Relaxed point defects in Ti4BN2 (Cmcm)

Each is one defect in a periodic cell, named by the atoms that it adds and removes. Nearby atoms may have rearranged, and its site needn't be the most stable one. Unless it was free, the lattice is the bulk crystal's, which may come from another functional.

Sr in place of one Ti atom (B14N28SrTi55), relaxed in r2SCAN:
98
Lattice="0 -9.8793 0 0 0 10.212 -10.6642 4.9397 0" pbc="T T T"
Sr -10.663 -4.938 0.002
Ti -7.562 -4.937 0.002
Ti -4.572 -4.938 0.001
Ti -1.525 -4.939 0
Ti -9.134 0.001 0
Ti -6.087 0.002 0.002
Ti -3.098 0.003 0.003
N -3.061 -6.271 0.643
N -10.661 -1.35 0.641
N -7.598 -1.332 0.642
N -6.083 -6.289 0.653
N -1.66 -1.469 0.707
N -4.576 -1.349 0.653
N -9 3.473 0.707
Ti -4.57 -7.608 1.186
Ti -1.564 -7.562 1.168
Ti -6.089 -2.668 1.186
Ti -3.105 -2.717 1.21
Ti -9.095 -2.621 1.168
Ti -10.662 2.22 1.215
Ti -7.554 2.223 1.21
B -7.614 -3.891 2.531
B -3.046 1.048 2.532
Ti -9.117 -5.54 2.577
Ti -6.092 -5.52 2.564
Ti -3.056 -5.515 2.565
B -4.584 -3.908 2.594
B -1.527 -3.913 2.586
Ti -10.661 -0.582 2.561
Ti -7.603 -0.575 2.565
Ti -4.567 -0.58 2.564
Ti -1.542 -0.6 2.578
B -9.132 1.027 2.586
B -6.076 1.032 2.594
B -10.663 -3.878 2.69
Ti -4.568 -7.609 3.924
Ti -1.522 -7.601 3.934
Ti -9.137 -2.661 3.933
Ti -6.091 -2.67 3.924
Ti -3.054 -2.68 3.93
Ti -10.661 2.258 3.926
Ti -7.605 2.259 3.93
N -6.091 -6.285 4.467
N -3.052 -6.277 4.461
N -1.523 -1.35 4.467
N -10.661 -1.337 4.468
N -7.607 -1.337 4.461
N -4.568 -1.345 4.466
N -9.135 3.589 4.467
Ti -10.661 -4.938 5.106
Ti -7.61 -4.938 5.107
Ti -4.578 -4.938 5.107
Ti -1.524 -4.938 5.106
Ti -9.135 0.002 5.106
Ti -6.081 0.001 5.107
Ti -3.049 0.001 5.108
N -1.523 -8.526 5.747
N -9.135 -3.586 5.747
N -6.091 -3.592 5.747
N -10.661 1.34 5.746
N -4.568 1.347 5.748
N -3.051 -3.6 5.752
N -7.607 1.34 5.753
Ti -3.054 -7.197 6.284
Ti -10.661 -2.255 6.288
Ti -7.605 -2.257 6.284
Ti -4.568 -2.268 6.29
Ti -1.522 -2.276 6.28
Ti -9.137 2.664 6.281
Ti -6.09 2.672 6.29
B -10.662 3.88 7.526
B -4.583 -5.968 7.62
B -1.527 -5.964 7.629
Ti -6.092 -4.357 7.65
Ti -3.056 -4.361 7.648
Ti -9.117 -4.336 7.638
B -9.132 -1.024 7.629
B -6.076 -1.029 7.619
Ti -7.603 0.578 7.648
Ti -4.567 0.583 7.65
Ti -1.543 0.604 7.637
B -7.614 -5.985 7.68
B -3.045 -1.046 7.679
Ti -10.662 0.585 7.653
Ti -3.105 -7.159 9.004
Ti -4.57 -2.268 9.027
Ti -1.565 -2.315 9.046
Ti -10.662 -2.217 8.999
Ti -7.554 -2.219 9.003
Ti -9.095 2.625 9.046
Ti -6.089 2.671 9.028
N -1.66 -8.408 9.506
N -9 -3.469 9.506
N -6.083 -3.587 9.561
N -3.062 -3.605 9.571
N -7.598 1.335 9.571
N -10.661 1.353 9.572
N -4.576 1.352 9.56

Sr in place of one B atom (B13N28SrTi56), relaxed in r2SCAN:
98
Lattice="0 -9.8793 0 0 0 10.212 -10.6642 4.9397 0" pbc="T T T"
N -6.101 -6.284 0.639
N -3.101 -6.232 0.62
N -1.539 -1.377 0.601
N -7.563 -1.293 0.62
N -4.563 -1.345 0.639
N -9.125 3.562 0.601
N 0 -6.307 0.663
Ti -1.678 -7.519 1.075
Ti -8.987 -2.579 1.075
Ti -4.588 -7.613 1.179
Ti -6.077 -2.673 1.179
Ti -3.076 -2.694 1.166
Ti 0 -2.676 1.157
Ti -7.588 2.246 1.166
Sr 0 -8.682 2.553
Ti -6.123 -5.52 2.553
Ti -3.087 -5.472 2.553
Ti 0 -5.492 2.553
B -7.695 -3.879 2.553
B -4.607 -3.884 2.553
B -1.541 -3.859 2.553
Ti -1.646 -0.78 2.553
Ti -4.541 -0.58 2.553
Ti -7.578 -0.532 2.553
B -9.124 1.081 2.553
B -6.058 1.056 2.553
B -2.969 1.06 2.553
Ti -9.019 4.16 2.553
Ti -4.588 -7.613 3.927
Ti -6.077 -2.673 3.927
Ti -3.076 -2.694 3.94
Ti 0 -2.676 3.949
Ti -7.588 2.246 3.94
Ti -1.678 -7.519 4.031
Ti -8.987 -2.579 4.031
N 0 -6.307 4.443
N -6.101 -6.284 4.467
N -3.101 -6.232 4.486
N -1.539 -1.377 4.505
N -7.563 -1.293 4.486
N -4.563 -1.345 4.467
N -9.125 3.562 4.505
Ti -7.616 -4.941 5.11
Ti -4.599 -4.937 5.117
Ti -1.527 -4.927 5.116
Ti -9.137 0.013 5.116
Ti -6.065 0.002 5.117
Ti -3.048 -0.001 5.11
Ti 0 -0.06 5.215
N -1.533 -8.538 5.788
N -9.131 -3.598 5.788
N -6.091 -3.59 5.76
N -3.058 -3.601 5.77
N 0 -3.613 5.764
N -7.606 1.339 5.77
N -4.573 1.35 5.76
Ti -3.074 -7.202 6.312
Ti 0 -7.204 6.292
Ti -7.591 -2.262 6.312
Ti -4.569 -2.267 6.299
Ti -1.532 -2.302 6.311
Ti -9.132 2.638 6.311
Ti -6.095 2.673 6.299
B -7.611 -5.992 7.659
B -4.583 -5.976 7.659
B -1.532 -5.99 7.659
Ti -9.115 -4.361 7.659
Ti -6.102 -4.366 7.659
Ti -3.056 -4.377 7.659
Ti 0 -4.395 7.659
B -9.132 -1.051 7.659
B -3.054 -1.052 7.659
B -6.081 -1.037 7.659
B 0 -1.034 7.659
Ti -7.608 0.562 7.659
Ti -4.562 0.574 7.659
Ti -1.55 0.579 7.659
Ti -3.074 -7.202 9.006
Ti 0 -7.204 9.026
Ti -7.591 -2.262 9.006
Ti -4.569 -2.267 9.019
Ti -1.532 -2.302 9.007
Ti -9.132 2.638 9.007
Ti -6.095 2.673 9.019
N -1.533 -8.538 9.53
N -9.131 -3.598 9.53
N -3.058 -3.601 9.548
N -7.606 1.339 9.548
N -6.091 -3.59 9.558
N 0 -3.613 9.554
N -4.573 1.35 9.558
Ti 0 -0.06 10.103
Ti -7.616 -4.941 10.208
Ti -4.599 -4.937 10.201
Ti -1.527 -4.927 10.202
Ti -9.137 0.013 10.202
Ti -6.065 0.002 10.201
Ti -3.048 -0.001 10.208

Sr in place of one N atom (B14N27SrTi56), relaxed in r2SCAN:
98
Lattice="0 -9.8793 0 0 0 10.212 -10.6642 4.9397 0" pbc="T T T"
N -6.064 -6.288 0.623
N -3.026 -6.271 0.643
N -7.633 -1.331 0.643
N -4.595 -1.348 0.623
N -1.533 -1.347 0.598
N -9.126 3.592 0.598
Ti -3.071 -2.649 1.14
Ti -10.662 2.303 1.144
Ti -7.589 2.29 1.141
Ti -1.681 -7.797 1.162
Ti -4.567 -7.63 1.16
Ti -8.978 -2.857 1.162
Ti -6.092 -2.69 1.159
Sr -10.662 -0.993 1.6
B -1.57 -3.764 2.421
B -9.09 1.176 2.422
Ti -9.122 -5.505 2.513
Ti -6.069 -5.541 2.535
Ti -3.02 -5.493 2.545
B -7.575 -3.927 2.548
B -4.566 -3.9 2.527
B -10.662 -3.828 2.51
Ti -7.64 -0.553 2.545
Ti -4.59 -0.601 2.535
Ti -1.537 -0.565 2.513
B -6.093 1.04 2.527
B -3.084 1.012 2.548
Ti -10.663 0.254 3.576
Ti -4.556 -7.619 3.898
Ti -1.509 -7.591 3.941
Ti -9.15 -2.652 3.941
Ti -6.103 -2.679 3.898
Ti -3.05 -2.673 3.898
Ti -7.609 2.266 3.898
Ti -10.662 2.569 3.921
N -6.081 -6.301 4.438
N -4.578 -1.361 4.437
N -3.046 -6.288 4.465
N -7.613 -1.348 4.465
N -1.59 -1.301 4.459
N -9.069 3.639 4.459
N -10.662 -1.421 4.646
Ti -4.581 -4.959 5.1
Ti -10.662 -4.935 5.108
Ti -7.596 -4.949 5.077
Ti -6.078 -0.019 5.1
Ti -3.063 -0.009 5.078
Ti -1.628 -5.042 5.402
Ti -9.031 -0.102 5.401
N -10.662 1.279 5.64
N -6.082 -3.613 5.724
N -3.07 -3.593 5.72
N -7.589 1.347 5.72
N -4.577 1.327 5.724
N -1.534 -8.559 5.751
N -9.125 -3.619 5.751
Ti -3.071 -7.261 6.294
Ti -7.588 -2.321 6.294
Ti -4.581 -2.282 6.265
Ti -1.527 -2.284 6.26
Ti -9.132 2.655 6.261
Ti -6.078 2.658 6.265
Ti -10.662 -2.342 6.373
B -7.598 -6.026 7.629
B -4.57 -6.005 7.625
Ti -9.115 -4.426 7.639
Ti -6.085 -4.389 7.637
Ti -3.097 -4.352 7.633
B -6.089 -1.065 7.625
B -3.061 -1.086 7.629
Ti -1.544 0.514 7.639
Ti -7.562 0.588 7.633
Ti -4.574 0.55 7.637
B -10.662 3.856 7.633
B -1.542 -5.975 7.655
B -9.117 -1.036 7.655
Ti -10.662 0.569 7.654
Ti -3.042 -7.233 9.007
Ti -10.662 -2.357 9.026
Ti -7.617 -2.294 9.007
Ti -4.599 -2.268 8.998
Ti -1.527 -2.261 8.988
Ti -9.132 2.679 8.988
Ti -6.06 2.671 8.998
N -1.545 -8.589 9.518
N -9.114 -3.649 9.518
N -6.084 -3.613 9.538
N -3.093 -3.571 9.527
N -4.575 1.327 9.538
N -7.566 1.369 9.527
N -10.662 1.281 9.589
Ti -1.687 -4.914 9.944
Ti -8.973 0.025 9.944
Ti -7.579 -4.973 10.173
Ti -4.581 -4.952 10.194
Ti -6.078 -0.012 10.194
Ti -3.08 -0.034 10.173
Ti -10.662 4.922 10.181
